Relaxed crystal structures

InO (P63/mmc), relaxed in r2SCAN:
{"group": "P6_3/mmc", "cell": {"a": 3.696, "c": 11.136}, "sites": [["In", "4f", "1/3", "2/3", 0.124], ["O", "4f", "1/3", "2/3", 0.5762]]}

GaO (I4/mmm), relaxed in r2SCAN:
{"group": "I4/mmm", "cell": {"a": 3.627, "c": 8.294}, "sites": [["Ga", "4e", 0, 0, 0.1462], ["O", "4d", 0, 0.5, 0.25]]}
